Relaxed structures from a DFT study of an adlayer of atomic I on Cu(111)

They can include metastable forms and reference structures, such as a clean host or a free molecule. Learned potentials proposed many of the starting structures, and made any amorphous part.

A slab (Cu64I), relaxed in rev-vdW-DF2 with the first 32 atoms held:
65
Lattice="10.2041 0 0 -5.102 8.837 0 0 0 22.5" pbc="T T F"
Cu 1.276 0.736 6
Cu 3.826 0.736 6
Cu 6.378 0.736 6
Cu 8.929 0.736 6
Cu 0 2.946 6
Cu 2.551 2.946 6
Cu 5.102 2.946 6
Cu 7.653 2.946 6
Cu -1.276 5.155 6
Cu 1.275 5.155 6
Cu 3.826 5.155 6
Cu 6.378 5.155 6
Cu -2.551 7.364 6
Cu 0 7.364 6
Cu 2.551 7.364 6
Cu 5.102 7.364 6
Cu 0 0 8.083
Cu 2.551 0 8.083
Cu 5.102 0 8.083
Cu 7.653 0 8.083
Cu -1.276 2.209 8.083
Cu 1.275 2.209 8.083
Cu 3.826 2.209 8.083
Cu 6.378 2.209 8.083
Cu -2.551 4.418 8.083
Cu 0 4.418 8.083
Cu 2.551 4.418 8.083
Cu 5.102 4.418 8.083
Cu -3.827 6.628 8.083
Cu -1.276 6.628 8.083
Cu 1.276 6.628 8.083
Cu 3.826 6.628 8.083
Cu 5.085 1.495 10.137
Cu -1.293 3.697 10.145
Cu 1.26 3.698 10.148
Cu 3.812 3.699 10.137
Cu 6.357 3.699 10.137
Cu -2.57 5.909 10.146
Cu -0.017 5.91 10.149
Cu 2.537 5.91 10.148
Cu -1.293 8.122 10.145
Cu 1.261 8.121 10.145
Cu -0.017 1.483 10.16
Cu 2.519 1.486 10.165
Cu 7.65 1.484 10.165
Cu 5.083 5.926 10.166
Cu -3.85 8.123 10.158
Cu 3.817 8.123 10.159
Cu 1.295 0.783 12.239
Cu 3.822 0.76 12.199
Cu 6.34 0.761 12.2
Cu 8.869 0.782 12.24
Cu -0.018 2.995 12.19
Cu 2.54 2.983 12.2
Cu 5.081 2.969 12.205
Cu 7.623 2.983 12.2
Cu -1.294 5.177 12.211
Cu 1.253 5.179 12.212
Cu 3.798 5.162 12.2
Cu 6.364 5.163 12.199
Cu 5.081 7.34 12.239
Cu -2.546 7.372 12.188
Cu -0.019 7.386 12.211
Cu 2.508 7.372 12.189
I 10.191 0.019 14.445

A slab (Cu64I), relaxed in rev-vdW-DF2 with the first 32 atoms held:
65
Lattice="10.2041 0 0 -5.102 8.837 0 0 0 22.5" pbc="T T F"
Cu 1.276 0.736 6
Cu 3.826 0.736 6
Cu 6.378 0.736 6
Cu 8.929 0.736 6
Cu 0 2.946 6
Cu 2.551 2.946 6
Cu 5.102 2.946 6
Cu 7.653 2.946 6
Cu -1.276 5.155 6
Cu 1.275 5.155 6
Cu 3.826 5.155 6
Cu 6.378 5.155 6
Cu -2.551 7.364 6
Cu 0 7.364 6
Cu 2.551 7.364 6
Cu 5.102 7.364 6
Cu 0 0 8.083
Cu 2.551 0 8.083
Cu 5.102 0 8.083
Cu 7.653 0 8.083
Cu -1.276 2.209 8.083
Cu 1.275 2.209 8.083
Cu 3.826 2.209 8.083
Cu 6.378 2.209 8.083
Cu -2.551 4.418 8.083
Cu 0 4.418 8.083
Cu 2.551 4.418 8.083
Cu 5.102 4.418 8.083
Cu -3.827 6.628 8.083
Cu -1.276 6.628 8.083
Cu 1.276 6.628 8.083
Cu 3.826 6.628 8.083
Cu -0.028 1.489 10.14
Cu 2.52 1.492 10.142
Cu 5.07 1.488 10.139
Cu 7.624 1.49 10.148
Cu -1.306 3.699 10.148
Cu 6.349 3.699 10.149
Cu -2.58 5.912 10.139
Cu -3.859 8.118 10.142
Cu -1.306 8.118 10.144
Cu 1.246 3.71 10.161
Cu 3.794 3.711 10.159
Cu -0.017 5.904 10.159
Cu 2.521 5.909 10.166
Cu 5.061 5.905 10.159
Cu 1.256 8.109 10.159
Cu 3.788 8.112 10.161
Cu 1.239 0.757 12.208
Cu 3.789 0.758 12.207
Cu 6.336 0.771 12.201
Cu 8.897 0.773 12.201
Cu 2.513 2.939 12.194
Cu -0.048 2.955 12.201
Cu 5.077 2.954 12.202
Cu 7.617 2.966 12.214
Cu -1.326 5.173 12.201
Cu 1.205 5.152 12.242
Cu 3.825 5.156 12.238
Cu 6.358 5.172 12.202
Cu -2.589 7.386 12.207
Cu -0.06 7.399 12.194
Cu 2.518 7.426 12.242
Cu 5.089 7.401 12.194
I 2.518 5.911 14.45

A slab (Cu64I), relaxed in rev-vdW-DF2 with the first 32 atoms held:
65
Lattice="10.2041 0 0 -5.102 8.837 0 0 0 22.5" pbc="T T F"
Cu 1.276 0.736 6
Cu 3.826 0.736 6
Cu 6.378 0.736 6
Cu 8.929 0.736 6
Cu 0 2.946 6
Cu 2.551 2.946 6
Cu 5.102 2.946 6
Cu 7.653 2.946 6
Cu -1.276 5.155 6
Cu 1.275 5.155 6
Cu 3.826 5.155 6
Cu 6.378 5.155 6
Cu -2.551 7.364 6
Cu 0 7.364 6
Cu 2.551 7.364 6
Cu 5.102 7.364 6
Cu 0 0 8.083
Cu 2.551 0 8.083
Cu 5.102 0 8.083
Cu 7.653 0 8.083
Cu -1.276 2.209 8.083
Cu 1.275 2.209 8.083
Cu 3.826 2.209 8.083
Cu 6.378 2.209 8.083
Cu -2.551 4.418 8.083
Cu 0 4.418 8.083
Cu 2.551 4.418 8.083
Cu 5.102 4.418 8.083
Cu -3.827 6.628 8.083
Cu -1.276 6.628 8.083
Cu 1.276 6.628 8.083
Cu 3.826 6.628 8.083
Cu -0.028 1.489 10.137
Cu 2.516 1.489 10.138
Cu 5.071 1.487 10.145
Cu 7.624 1.488 10.149
Cu -1.304 3.7 10.149
Cu 3.793 3.699 10.146
Cu 6.346 3.7 10.15
Cu -2.579 5.911 10.145
Cu 5.071 5.912 10.146
Cu -3.858 8.123 10.138
Cu 1.242 3.716 10.166
Cu -0.023 5.913 10.16
Cu 2.514 5.913 10.159
Cu -1.292 8.11 10.165
Cu 1.245 8.11 10.16
Cu 3.781 8.113 10.166
Cu 1.236 0.759 12.207
Cu 3.778 0.773 12.202
Cu 6.341 0.786 12.19
Cu 8.9 0.773 12.202
Cu -0.046 2.952 12.202
Cu 2.52 2.953 12.2
Cu 5.065 2.967 12.213
Cu 7.613 2.969 12.214
Cu 1.236 5.129 12.24
Cu -1.337 5.162 12.19
Cu 3.814 5.162 12.189
Cu 6.34 5.176 12.213
Cu -2.607 7.388 12.202
Cu -0.078 7.409 12.242
Cu 2.553 7.411 12.24
Cu 5.08 7.387 12.2
I 1.242 6.647 14.443

A slab (Cu64I2), relaxed in rev-vdW-DF2 with the first 32 atoms held:
66
Lattice="10.2041 0 0 -5.102 8.837 0 0 0 22.5" pbc="T T F"
Cu 1.276 0.736 6
Cu 3.826 0.736 6
Cu 6.378 0.736 6
Cu 8.929 0.736 6
Cu 0 2.946 6
Cu 2.551 2.946 6
Cu 5.102 2.946 6
Cu 7.653 2.946 6
Cu -1.276 5.155 6
Cu 1.275 5.155 6
Cu 3.826 5.155 6
Cu 6.378 5.155 6
Cu -2.551 7.364 6
Cu 0 7.364 6
Cu 2.551 7.364 6
Cu 5.102 7.364 6
Cu 0 0 8.083
Cu 2.551 0 8.083
Cu 5.102 0 8.083
Cu 7.653 0 8.083
Cu -1.276 2.209 8.083
Cu 1.275 2.209 8.083
Cu 3.826 2.209 8.083
Cu 6.378 2.209 8.083
Cu -2.551 4.418 8.083
Cu 0 4.418 8.083
Cu 2.551 4.418 8.083
Cu 5.102 4.418 8.083
Cu -3.827 6.628 8.083
Cu -1.276 6.628 8.083
Cu 1.276 6.628 8.083
Cu 3.826 6.628 8.083
Cu 2.524 1.488 10.144
Cu 7.626 1.488 10.144
Cu -0.028 5.904 10.149
Cu 5.074 5.904 10.148
Cu -3.856 8.113 10.138
Cu -1.301 8.112 10.134
Cu 1.246 8.113 10.138
Cu 3.801 8.112 10.134
Cu -0.03 1.507 10.167
Cu 5.072 1.507 10.167
Cu -1.295 3.705 10.158
Cu 1.244 3.704 10.156
Cu 3.807 3.705 10.158
Cu 6.346 3.704 10.156
Cu -2.58 5.894 10.183
Cu 2.522 5.894 10.183
Cu 1.245 0.742 12.204
Cu 3.785 0.739 12.203
Cu 6.348 0.742 12.204
Cu 8.887 0.739 12.203
Cu -0.035 2.916 12.248
Cu 2.519 2.934 12.17
Cu 5.067 2.916 12.248
Cu 7.621 2.934 12.17
Cu -1.327 5.198 12.234
Cu 1.257 5.2 12.233
Cu 3.775 5.198 12.234
Cu 6.359 5.2 12.233
Cu -2.587 7.408 12.196
Cu -0.034 7.41 12.186
Cu 2.515 7.408 12.196
Cu 5.068 7.41 12.186
I -0.032 4.425 14.457
I 5.07 4.425 14.457

A slab (Cu64I2), relaxed in rev-vdW-DF2 with the first 32 atoms held:
66
Lattice="10.2041 0 0 -5.102 8.837 0 0 0 22.5" pbc="T T F"
Cu 1.276 0.736 6
Cu 3.826 0.736 6
Cu 6.378 0.736 6
Cu 8.929 0.736 6
Cu 0 2.946 6
Cu 2.551 2.946 6
Cu 5.102 2.946 6
Cu 7.653 2.946 6
Cu -1.276 5.155 6
Cu 1.275 5.155 6
Cu 3.826 5.155 6
Cu 6.378 5.155 6
Cu -2.551 7.364 6
Cu 0 7.364 6
Cu 2.551 7.364 6
Cu 5.102 7.364 6
Cu 0 0 8.083
Cu 2.551 0 8.083
Cu 5.102 0 8.083
Cu 7.653 0 8.083
Cu -1.276 2.209 8.083
Cu 1.275 2.209 8.083
Cu 3.826 2.209 8.083
Cu 6.378 2.209 8.083
Cu -2.551 4.418 8.083
Cu 0 4.418 8.083
Cu 2.551 4.418 8.083
Cu 5.102 4.418 8.083
Cu -3.827 6.628 8.083
Cu -1.276 6.628 8.083
Cu 1.276 6.628 8.083
Cu 3.826 6.628 8.083
Cu 3.793 3.7 10.142
Cu 6.348 3.699 10.136
Cu 2.523 5.907 10.139
Cu 5.07 5.912 10.142
Cu -0.031 1.491 10.16
Cu 2.517 1.479 10.173
Cu 5.06 1.488 10.153
Cu 7.632 1.487 10.154
Cu -1.298 3.693 10.154
Cu 1.233 3.692 10.152
Cu -2.585 5.92 10.153
Cu -0.034 5.921 10.16
Cu -3.849 8.127 10.173
Cu -1.306 8.118 10.166
Cu 1.232 8.115 10.16
Cu 3.797 8.133 10.152
Cu 8.854 0.736 12.24
Cu 1.238 0.758 12.23
Cu 3.805 0.796 12.24
Cu 6.343 0.771 12.186
Cu -0.037 3.01 12.241
Cu 2.528 2.996 12.191
Cu 5.065 2.985 12.201
Cu 7.589 2.982 12.194
Cu -1.323 5.167 12.186
Cu 1.253 5.182 12.194
Cu 3.787 5.177 12.213
Cu 6.325 5.167 12.201
Cu -2.613 7.353 12.24
Cu -0.005 7.367 12.246
Cu 2.516 7.37 12.194
Cu 5.047 7.359 12.191
I -0.074 1.516 14.459
I -1.316 8.124 14.454

A slab (Cu64I2), relaxed in rev-vdW-DF2 with the first 32 atoms held:
66
Lattice="10.2041 0 0 -5.102 8.837 0 0 0 22.5" pbc="T T F"
Cu 1.276 0.736 6
Cu 3.826 0.736 6
Cu 6.378 0.736 6
Cu 8.929 0.736 6
Cu 0 2.946 6
Cu 2.551 2.946 6
Cu 5.102 2.946 6
Cu 7.653 2.946 6
Cu -1.276 5.155 6
Cu 1.275 5.155 6
Cu 3.826 5.155 6
Cu 6.378 5.155 6
Cu -2.551 7.364 6
Cu 0 7.364 6
Cu 2.551 7.364 6
Cu 5.102 7.364 6
Cu 0 0 8.083
Cu 2.551 0 8.083
Cu 5.102 0 8.083
Cu 7.653 0 8.083
Cu -1.276 2.209 8.083
Cu 1.275 2.209 8.083
Cu 3.826 2.209 8.083
Cu 6.378 2.209 8.083
Cu -2.551 4.418 8.083
Cu 0 4.418 8.083
Cu 2.551 4.418 8.083
Cu 5.102 4.418 8.083
Cu -3.827 6.628 8.083
Cu -1.276 6.628 8.083
Cu 1.276 6.628 8.083
Cu 3.826 6.628 8.083
Cu 1.249 3.693 10.149
Cu -0.031 5.903 10.139
Cu 2.525 5.903 10.143
Cu 5.087 5.897 10.149
Cu -1.304 8.115 10.136
Cu 1.247 8.118 10.142
Cu 3.799 8.113 10.138
Cu -0.019 1.493 10.16
Cu 2.517 1.494 10.159
Cu 5.075 1.502 10.159
Cu 7.624 1.501 10.155
Cu -1.302 3.687 10.175
Cu 3.797 3.689 10.179
Cu 6.349 3.701 10.154
Cu -2.593 5.899 10.151
Cu -3.856 8.136 10.167
Cu 3.802 0.728 12.182
Cu 6.341 0.726 12.197
Cu 8.884 0.727 12.182
Cu 5.053 2.94 12.236
Cu 7.632 2.943 12.227
Cu -0.052 2.984 12.23
Cu 2.536 2.986 12.234
Cu -1.3 5.202 12.187
Cu 1.241 5.202 12.189
Cu 3.779 5.202 12.19
Cu 6.343 5.21 12.243
Cu -2.576 7.384 12.192
Cu -0.035 7.382 12.209
Cu 2.513 7.384 12.21
Cu 5.055 7.381 12.193
Cu 1.24 0.713 12.251
I 1.235 2.257 14.461
I 6.356 3.67 14.462

A slab (Cu64I2), relaxed in rev-vdW-DF2 with the first 32 atoms held:
66
Lattice="10.2041 0 0 -5.102 8.837 0 0 0 22.5" pbc="T T F"
Cu 1.276 0.736 6
Cu 3.826 0.736 6
Cu 6.378 0.736 6
Cu 8.929 0.736 6
Cu 0 2.946 6
Cu 2.551 2.946 6
Cu 5.102 2.946 6
Cu 7.653 2.946 6
Cu -1.276 5.155 6
Cu 1.275 5.155 6
Cu 3.826 5.155 6
Cu 6.378 5.155 6
Cu -2.551 7.364 6
Cu 0 7.364 6
Cu 2.551 7.364 6
Cu 5.102 7.364 6
Cu 0 0 8.083
Cu 2.551 0 8.083
Cu 5.102 0 8.083
Cu 7.653 0 8.083
Cu -1.276 2.209 8.083
Cu 1.275 2.209 8.083
Cu 3.826 2.209 8.083
Cu 6.378 2.209 8.083
Cu -2.551 4.418 8.083
Cu 0 4.418 8.083
Cu 2.551 4.418 8.083
Cu 5.102 4.418 8.083
Cu -3.827 6.628 8.083
Cu -1.276 6.628 8.083
Cu 1.276 6.628 8.083
Cu 3.826 6.628 8.083
Cu 7.628 1.493 10.136
Cu -1.305 3.695 10.136
Cu 6.355 3.696 10.136
Cu -0.009 1.478 10.157
Cu 2.524 1.481 10.155
Cu 5.058 1.481 10.156
Cu 1.25 3.707 10.158
Cu 3.798 3.709 10.161
Cu -2.58 5.926 10.156
Cu -0.016 5.902 10.155
Cu 2.524 5.908 10.169
Cu 5.065 5.903 10.161
Cu -3.847 8.121 10.155
Cu -1.309 8.121 10.153
Cu 1.259 8.11 10.155
Cu 3.793 8.111 10.158
Cu 1.207 0.777 12.247
Cu 3.834 0.782 12.24
Cu 6.357 0.773 12.192
Cu 8.886 0.775 12.195
Cu -0.053 2.966 12.195
Cu 2.518 2.966 12.178
Cu 5.089 2.97 12.194
Cu 7.62 2.966 12.21
Cu -1.316 5.156 12.192
Cu 1.21 5.151 12.249
Cu 6.351 5.156 12.194
Cu -2.585 7.337 12.24
Cu -0.03 7.383 12.173
Cu 2.523 7.425 12.248
Cu 5.069 7.384 12.177
Cu 3.822 5.159 12.251
I 2.553 0 14.456
I 2.491 5.928 14.471

A slab (Cu64I3), relaxed in rev-vdW-DF2 with the first 32 atoms held:
67
Lattice="10.2041 0 0 -5.102 8.837 0 0 0 22.5" pbc="T T F"
Cu 1.276 0.736 6
Cu 3.826 0.736 6
Cu 6.378 0.736 6
Cu 8.929 0.736 6
Cu 0 2.946 6
Cu 2.551 2.946 6
Cu 5.102 2.946 6
Cu 7.653 2.946 6
Cu -1.276 5.155 6
Cu 1.275 5.155 6
Cu 3.826 5.155 6
Cu 6.378 5.155 6
Cu -2.551 7.364 6
Cu 0 7.364 6
Cu 2.551 7.364 6
Cu 5.102 7.364 6
Cu 0 0 8.083
Cu 2.551 0 8.083
Cu 5.102 0 8.083
Cu 7.653 0 8.083
Cu -1.276 2.209 8.083
Cu 1.275 2.209 8.083
Cu 3.826 2.209 8.083
Cu 6.378 2.209 8.083
Cu -2.551 4.418 8.083
Cu 0 4.418 8.083
Cu 2.551 4.418 8.083
Cu 5.102 4.418 8.083
Cu -3.827 6.628 8.083
Cu -1.276 6.628 8.083
Cu 1.276 6.628 8.083
Cu 3.826 6.628 8.083
Cu 2.526 1.49 10.133
Cu 1.25 3.701 10.144
Cu 3.805 3.702 10.148
Cu 5.074 5.9 10.148
Cu -3.854 8.114 10.133
Cu -1.296 8.112 10.131
Cu 3.797 8.113 10.144
Cu -0.043 1.497 10.184
Cu 5.09 1.496 10.183
Cu 7.628 1.475 10.158
Cu -1.29 3.702 10.158
Cu 6.348 3.699 10.154
Cu -2.577 5.89 10.183
Cu -0.023 5.901 10.15
Cu 2.522 5.908 10.2
Cu 1.256 8.115 10.15
Cu 1.261 0.744 12.195
Cu 3.774 0.742 12.197
Cu 6.315 0.759 12.241
Cu 8.926 0.758 12.239
Cu -0.02 2.936 12.239
Cu 2.521 2.934 12.167
Cu 5.057 2.934 12.24
Cu 7.625 2.962 12.156
Cu -1.327 5.198 12.241
Cu 1.252 5.18 12.228
Cu 3.782 5.18 12.227
Cu 6.364 5.199 12.24
Cu -2.583 7.406 12.197
Cu -0.055 7.396 12.17
Cu 2.518 7.371 12.228
Cu 5.097 7.396 12.167
I 7.62 0.027 14.472
I -0.044 4.431 14.472
I 5.08 4.431 14.465

A slab (Cu64I3), relaxed in rev-vdW-DF2 with the first 32 atoms held:
67
Lattice="10.2041 0 0 -5.102 8.837 0 0 0 22.5" pbc="T T F"
Cu 1.276 0.736 6
Cu 3.826 0.736 6
Cu 6.378 0.736 6
Cu 8.929 0.736 6
Cu 0 2.946 6
Cu 2.551 2.946 6
Cu 5.102 2.946 6
Cu 7.653 2.946 6
Cu -1.276 5.155 6
Cu 1.275 5.155 6
Cu 3.826 5.155 6
Cu 6.378 5.155 6
Cu -2.551 7.364 6
Cu 0 7.364 6
Cu 2.551 7.364 6
Cu 5.102 7.364 6
Cu 0 0 8.083
Cu 2.551 0 8.083
Cu 5.102 0 8.083
Cu 7.653 0 8.083
Cu -1.276 2.209 8.083
Cu 1.275 2.209 8.083
Cu 3.826 2.209 8.083
Cu 6.378 2.209 8.083
Cu -2.551 4.418 8.083
Cu 0 4.418 8.083
Cu 2.551 4.418 8.083
Cu 5.102 4.418 8.083
Cu -3.827 6.628 8.083
Cu -1.276 6.628 8.083
Cu 1.276 6.628 8.083
Cu 3.826 6.628 8.083
Cu 7.643 1.477 10.149
Cu 1.251 3.695 10.142
Cu 6.343 3.705 10.148
Cu -0.037 5.914 10.149
Cu -1.302 8.106 10.147
Cu 3.812 8.12 10.149
Cu -0.028 1.475 10.152
Cu 2.509 1.478 10.163
Cu 5.074 1.51 10.154
Cu -1.304 3.713 10.162
Cu 3.811 3.702 10.15
Cu -2.587 5.904 10.181
Cu 2.541 5.9 10.162
Cu 5.076 5.917 10.18
Cu -3.843 8.108 10.182
Cu 1.231 8.109 10.152
Cu 1.269 0.788 12.247
Cu 3.801 0.766 12.174
Cu 6.341 0.76 12.183
Cu 8.852 0.779 12.242
Cu 5.065 2.925 12.244
Cu -0.025 2.971 12.185
Cu 2.507 2.966 12.182
Cu 7.619 2.953 12.177
Cu -1.298 5.127 12.245
Cu 1.243 5.163 12.185
Cu 3.747 5.184 12.245
Cu 6.357 5.169 12.233
Cu -2.576 7.398 12.231
Cu 0.005 7.407 12.242
Cu 2.504 7.386 12.177
Cu 5.056 7.379 12.232
I 10.152 0.07 14.465
I 5.035 4.428 14.464
I -1.253 6.612 14.464

A slab (Cu64I3), relaxed in rev-vdW-DF2 with the first 32 atoms held:
67
Lattice="10.2041 0 0 -5.102 8.837 0 0 0 22.5" pbc="T T F"
Cu 1.276 0.736 6
Cu 3.826 0.736 6
Cu 6.378 0.736 6
Cu 8.929 0.736 6
Cu 0 2.946 6
Cu 2.551 2.946 6
Cu 5.102 2.946 6
Cu 7.653 2.946 6
Cu -1.276 5.155 6
Cu 1.275 5.155 6
Cu 3.826 5.155 6
Cu 6.378 5.155 6
Cu -2.551 7.364 6
Cu 0 7.364 6
Cu 2.551 7.364 6
Cu 5.102 7.364 6
Cu 0 0 8.083
Cu 2.551 0 8.083
Cu 5.102 0 8.083
Cu 7.653 0 8.083
Cu -1.276 2.209 8.083
Cu 1.275 2.209 8.083
Cu 3.826 2.209 8.083
Cu 6.378 2.209 8.083
Cu -2.551 4.418 8.083
Cu 0 4.418 8.083
Cu 2.551 4.418 8.083
Cu 5.102 4.418 8.083
Cu -3.827 6.628 8.083
Cu -1.276 6.628 8.083
Cu 1.276 6.628 8.083
Cu 3.826 6.628 8.083
Cu 7.634 1.496 10.147
Cu -1.305 3.688 10.147
Cu -0.03 5.907 10.135
Cu -1.306 8.118 10.146
Cu 1.247 8.118 10.136
Cu -0.018 1.483 10.181
Cu 2.526 1.48 10.159
Cu 5.06 1.5 10.181
Cu 1.235 3.692 10.161
Cu 3.81 3.702 10.151
Cu 6.363 3.69 10.164
Cu -2.596 5.914 10.181
Cu 2.543 5.896 10.152
Cu 5.076 5.896 10.151
Cu -3.845 8.118 10.159
Cu 3.798 8.131 10.161
Cu 6.345 0.732 12.177
Cu 8.879 0.711 12.242
Cu 1.238 0.758 12.236
Cu 3.823 0.761 12.237
Cu 5.063 2.944 12.23
Cu -0.003 3.001 12.242
Cu 2.512 2.979 12.169
Cu 7.612 2.969 12.221
Cu -1.288 5.185 12.177
Cu 1.233 5.192 12.198
Cu 3.746 5.201 12.246
Cu 6.359 5.189 12.229
Cu -2.574 7.354 12.236
Cu -0.015 7.372 12.191
Cu 2.497 7.382 12.198
Cu 5.054 7.381 12.169
I 8.918 2.215 14.455
I 5.051 4.45 14.459
I -2.534 8.826 14.472

A slab (Cu64I3), relaxed in rev-vdW-DF2 with the first 32 atoms held:
67
Lattice="10.2041 0 0 -5.102 8.837 0 0 0 22.5" pbc="T T F"
Cu 1.276 0.736 6
Cu 3.826 0.736 6
Cu 6.378 0.736 6
Cu 8.929 0.736 6
Cu 0 2.946 6
Cu 2.551 2.946 6
Cu 5.102 2.946 6
Cu 7.653 2.946 6
Cu -1.276 5.155 6
Cu 1.275 5.155 6
Cu 3.826 5.155 6
Cu 6.378 5.155 6
Cu -2.551 7.364 6
Cu 0 7.364 6
Cu 2.551 7.364 6
Cu 5.102 7.364 6
Cu 0 0 8.083
Cu 2.551 0 8.083
Cu 5.102 0 8.083
Cu 7.653 0 8.083
Cu -1.276 2.209 8.083
Cu 1.275 2.209 8.083
Cu 3.826 2.209 8.083
Cu 6.378 2.209 8.083
Cu -2.551 4.418 8.083
Cu 0 4.418 8.083
Cu 2.551 4.418 8.083
Cu 5.102 4.418 8.083
Cu -3.827 6.628 8.083
Cu -1.276 6.628 8.083
Cu 1.276 6.628 8.083
Cu 3.826 6.628 8.083
Cu -1.31 3.702 10.146
Cu 6.365 3.7 10.148
Cu 1.264 8.104 10.146
Cu 3.792 8.105 10.15
Cu -0.01 1.475 10.152
Cu 2.526 1.478 10.155
Cu 5.061 1.475 10.156
Cu 7.627 1.51 10.153
Cu 1.253 3.706 10.156
Cu 3.802 3.706 10.155
Cu -2.577 5.917 10.171
Cu -0.028 5.894 10.176
Cu 2.526 5.908 10.156
Cu 5.082 5.892 10.179
Cu -3.845 8.114 10.152
Cu -1.306 8.114 10.154
Cu 1.203 0.775 12.245
Cu 3.832 0.774 12.246
Cu 6.351 0.751 12.183
Cu 8.89 0.754 12.184
Cu 7.621 2.919 12.244
Cu -0.033 2.951 12.173
Cu 2.521 2.958 12.18
Cu 5.073 2.951 12.171
Cu 1.232 5.148 12.241
Cu -1.279 5.183 12.232
Cu 3.809 5.152 12.239
Cu 6.325 5.173 12.233
Cu -2.582 7.375 12.231
Cu -0.019 7.395 12.174
Cu 5.062 7.392 12.176
Cu 2.523 7.413 12.251
I 2.511 0.069 14.471
I -2.555 4.441 14.461
I 2.512 5.882 14.478

A slab (Cu64I4), relaxed in rev-vdW-DF2 with the first 32 atoms held:
68
Lattice="10.2041 0 0 -5.102 8.837 0 0 0 22.5" pbc="T T F"
Cu 1.276 0.736 6
Cu 3.826 0.736 6
Cu 6.378 0.736 6
Cu 8.929 0.736 6
Cu 0 2.946 6
Cu 2.551 2.946 6
Cu 5.102 2.946 6
Cu 7.653 2.946 6
Cu -1.276 5.155 6
Cu 1.275 5.155 6
Cu 3.826 5.155 6
Cu 6.378 5.155 6
Cu -2.551 7.364 6
Cu 0 7.364 6
Cu 2.551 7.364 6
Cu 5.102 7.364 6
Cu 0 0 8.083
Cu 2.551 0 8.083
Cu 5.102 0 8.083
Cu 7.653 0 8.083
Cu -1.276 2.209 8.083
Cu 1.275 2.209 8.083
Cu 3.826 2.209 8.083
Cu 6.378 2.209 8.083
Cu -2.551 4.418 8.083
Cu 0 4.418 8.083
Cu 2.551 4.418 8.083
Cu 5.102 4.418 8.083
Cu -3.827 6.628 8.083
Cu -1.276 6.628 8.083
Cu 1.276 6.628 8.083
Cu 3.826 6.628 8.083
Cu 2.53 1.478 10.148
Cu 7.632 1.478 10.148
Cu -1.29 3.698 10.148
Cu 1.252 3.695 10.143
Cu 3.812 3.698 10.148
Cu 6.354 3.695 10.143
Cu -0.021 5.896 10.148
Cu 5.081 5.896 10.148
Cu -3.841 8.116 10.148
Cu -1.299 8.114 10.143
Cu 1.261 8.116 10.148
Cu 3.803 8.114 10.143
Cu -0.024 1.487 10.204
Cu 5.078 1.487 10.204
Cu -2.575 5.905 10.204
Cu 2.527 5.905 10.204
Cu 1.236 0.759 12.237
Cu 3.81 0.758 12.237
Cu 6.338 0.758 12.237
Cu 8.912 0.759 12.237
Cu -0.028 2.948 12.237
Cu 5.074 2.948 12.237
Cu 2.528 2.958 12.153
Cu 7.63 2.959 12.154
Cu -1.315 5.177 12.237
Cu 1.26 5.177 12.237
Cu 3.788 5.177 12.237
Cu 6.361 5.177 12.237
Cu -2.579 7.367 12.237
Cu -0.023 7.377 12.154
Cu 2.524 7.366 12.237
Cu 5.079 7.377 12.153
I 2.524 0.015 14.477
I 7.626 0.014 14.478
I -0.027 4.435 14.477
I 5.078 4.432 14.477

A slab (Cu64I4), relaxed in rev-vdW-DF2 with the first 32 atoms held:
68
Lattice="10.2041 0 0 -5.102 8.837 0 0 0 22.5" pbc="T T F"
Cu 1.276 0.736 6
Cu 3.826 0.736 6
Cu 6.378 0.736 6
Cu 8.929 0.736 6
Cu 0 2.946 6
Cu 2.551 2.946 6
Cu 5.102 2.946 6
Cu 7.653 2.946 6
Cu -1.276 5.155 6
Cu 1.275 5.155 6
Cu 3.826 5.155 6
Cu 6.378 5.155 6
Cu -2.551 7.364 6
Cu 0 7.364 6
Cu 2.551 7.364 6
Cu 5.102 7.364 6
Cu 0 0 8.083
Cu 2.551 0 8.083
Cu 5.102 0 8.083
Cu 7.653 0 8.083
Cu -1.276 2.209 8.083
Cu 1.275 2.209 8.083
Cu 3.826 2.209 8.083
Cu 6.378 2.209 8.083
Cu -2.551 4.418 8.083
Cu 0 4.418 8.083
Cu 2.551 4.418 8.083
Cu 5.102 4.418 8.083
Cu -3.827 6.628 8.083
Cu -1.276 6.628 8.083
Cu 1.276 6.628 8.083
Cu 3.826 6.628 8.083
Cu -1.295 3.701 10.147
Cu 3.807 3.701 10.147
Cu -1.295 8.119 10.147
Cu 3.807 8.119 10.147
Cu -0.034 1.487 10.167
Cu 2.544 1.487 10.166
Cu 5.068 1.487 10.167
Cu 7.646 1.487 10.166
Cu 1.257 3.682 10.155
Cu 6.359 3.682 10.155
Cu -2.558 5.905 10.166
Cu -0.034 5.906 10.167
Cu 2.544 5.905 10.166
Cu 5.068 5.906 10.167
Cu -3.845 8.1 10.155
Cu 1.257 8.1 10.155
Cu 1.25 0.752 12.169
Cu 3.801 0.756 12.241
Cu 6.352 0.752 12.169
Cu 8.903 0.756 12.241
Cu 2.508 2.945 12.229
Cu 7.61 2.945 12.229
Cu -0.006 2.952 12.221
Cu 5.096 2.952 12.221
Cu -1.301 5.175 12.242
Cu 1.25 5.171 12.169
Cu 3.801 5.175 12.242
Cu 6.352 5.171 12.169
Cu -2.594 7.364 12.229
Cu -0.006 7.37 12.221
Cu 2.508 7.364 12.229
Cu 5.096 7.37 12.221
I -1.296 3.647 14.464
I 3.806 3.647 14.464
I -1.297 8.066 14.464
I 3.806 8.066 14.463
